Relaxed crystal structures

CaMnSnO4 (Imma), relaxed in r2SCAN+U:
{"group": "Imma", "cell": {"a": 6.379, "b": 6.423, "c": 9.354}, "sites": [["Ca", "4e", 0, 0.25, 0.613], ["Mn", "4a", 0, 0, 0], ["Sn", "4c", 0.25, 0.25, 0.25], ["O", "8h", 0, 0.0333, 0.2446], ["O", "8i", 0.2288, 0.25, 0.0323]]}

CaMnSnO4 (Pmc21), relaxed in r2SCAN+U:
{"group": "Pmc2_1", "cell": {"a": 3.193, "b": 5.556, "c": 9.654}, "sites": [["Sn", "2a", 0, 0.7396, 0], ["Ca", "2b", 0.5, 0.819, 0.3158], ["Mn", "2b", 0.5, 0.6872, 0.6744], ["O", "2b", 0.5, 0.9778, 0.051], ["O", "2b", 0.5, 0.5038, 0.9628], ["O", "2a", 0, 0.1272, 0.3031], ["O", "2a", 0, 0.4054, 0.6945]]}

CaMnSnO4 (Imma), relaxed in r2SCAN+U:
{"group": "Imma", "cell": {"a": 6.4, "b": 6.443, "c": 9.195}, "sites": [["Mn", "4e", 0, 0.25, 0.6078], ["Ca", "4a", 0, 0, 0], ["Sn", "4c", 0.25, 0.25, 0.25], ["O", "8h", 0, 0.0291, 0.2532], ["O", "8i", 0.2475, 0.25, 0.0284]]}

MgMnSnO4 (Imma), relaxed in r2SCAN+U:
{"group": "Imma", "cell": {"a": 6.283, "b": 6.127, "c": 8.733}, "sites": [["Mn", "4e", 0, 0.25, 0.6112], ["Mg", "4a", 0, 0, 0], ["Sn", "4c", 0.25, 0.25, 0.25], ["O", "8h", 0, 0.0222, 0.2438], ["O", "8i", 0.2263, 0.25, 0.0177]]}

CaMnSnO4 (Pmc21), relaxed in HSE06:
{"group": "Pmc2_1", "cell": {"a": 3.185, "b": 5.541, "c": 9.671}, "sites": [["Sn", "2a", 0, 0.7394, 0], ["Ca", "2b", 0.5, 0.8183, 0.3156], ["Mn", "2b", 0.5, 0.6876, 0.6743], ["O", "2b", 0.5, 0.9772, 0.0509], ["O", "2b", 0.5, 0.5041, 0.9632], ["O", "2a", 0, 0.1273, 0.304], ["O", "2a", 0, 0.4061, 0.6935]]}
